Relaxed structures from a DFT study of one V atom on free-standing monolayer 1H-TaS2 with one S vacancy in the upper face

They can include metastable forms and reference structures, such as a clean host or a free molecule. Learned potentials proposed many of the starting structures, and made any amorphous part.

A slab (S31Ta16V, net moment 2 μB), relaxed in rev-vdW-DF2:
48
Lattice="13.3021 0 0 -6.6511 11.52 0 0 0 17" pbc="T T F"
S -0.736 6.117 6.16
S 9.745 5.574 7.237
S 8.297 8.593 7.32
S -1.633 8.833 7.252
S 3.354 0.007 7.362
S 8.226 2.817 7.438
S 1.597 2.92 7.423
S 6.571 5.705 7.439
S 3.274 11.451 7.45
S 6.652 0.026 7.482
S -1.597 2.876 7.497
S 4.939 2.886 7.489
Ta 0.901 5.243 7.465
S 3.29 5.709 7.549
S 4.934 8.562 7.452
S 1.641 8.512 7.612
S 6.648 11.512 8.116
Ta -1.821 6.743 8.432
Ta 8.284 6.686 8.915
Ta -3.349 9.561 8.897
Ta 1.943 1.034 9.003
Ta 4.957 0.969 9.033
Ta 11.35 1.02 9.047
Ta 9.926 3.719 8.953
Ta 6.609 3.825 9.041
Ta 6.658 9.297 8.962
Ta -0.012 9.629 9.008
Ta 8.325 0.978 9.063
Ta 3.314 3.725 9.126
Ta 5.049 6.696 9.093
Ta 3.35 9.554 9.089
V 0.024 3.445 9.202
Ta 2.028 6.811 9.473
S -0.066 5.671 9.714
S -3.225 5.746 10.319
S -1.661 8.447 10.338
S -4.921 8.584 10.522
S 5.008 2.824 10.643
S 8.295 2.879 10.6
S 11.583 2.851 10.641
S 6.729 5.735 10.594
S 5.043 8.646 10.648
S -3.336 11.381 10.577
S -0.029 11.507 10.59
S 1.622 2.743 10.702
S 3.324 11.463 10.675
S 3.498 5.613 10.84
S 1.61 8.773 10.758

A slab (S31Ta16V, net moment 3 μB), relaxed in rev-vdW-DF2:
48
Lattice="13.3021 0 0 -6.6511 11.52 0 0 0 17" pbc="T T F"
S 3.257 0.002 6.72
S 6.652 0.036 6.746
S 10.042 0 6.718
S 4.991 2.89 6.726
S 8.308 2.889 6.721
S -3.323 5.778 6.728
S 3.321 5.775 6.732
S 6.649 5.766 6.656
S -4.936 8.659 6.666
S -1.667 8.654 6.749
S 4.936 8.656 6.666
S -1.649 2.931 6.759
S 1.64 2.925 6.76
S -0.004 5.75 6.762
S 1.666 8.655 6.757
Ta 6.653 9.292 8.23
Ta 4.949 0.972 8.292
Ta 8.347 0.975 8.289
Ta 11.435 1.155 8.343
Ta 3.374 3.864 8.296
Ta 6.653 3.92 8.27
Ta 9.919 3.874 8.293
Ta -1.664 6.718 8.306
Ta 1.663 6.712 8.308
Ta 5.046 6.709 8.266
Ta 8.254 6.707 8.264
Ta -3.324 9.645 8.302
Ta -0.009 9.626 8.305
Ta 3.331 9.648 8.304
Ta 1.868 1.153 8.353
Ta -0.001 3.908 8.389
S 6.648 11.399 9.226
S 6.653 0.047 9.841
S 5.034 2.898 9.843
S 8.267 2.898 9.845
S 3.364 5.8 9.847
S 9.937 5.803 9.847
S 3.342 0.017 9.933
S 9.958 0.021 9.928
S -0.003 5.812 9.914
S 6.651 5.773 9.877
S -4.969 8.613 9.863
S 4.969 8.616 9.866
S -1.677 8.662 9.859
S 1.676 8.665 9.852
S 1.795 3.024 10.025
S 11.493 3.028 10.017
V -0.012 1.78 10.344
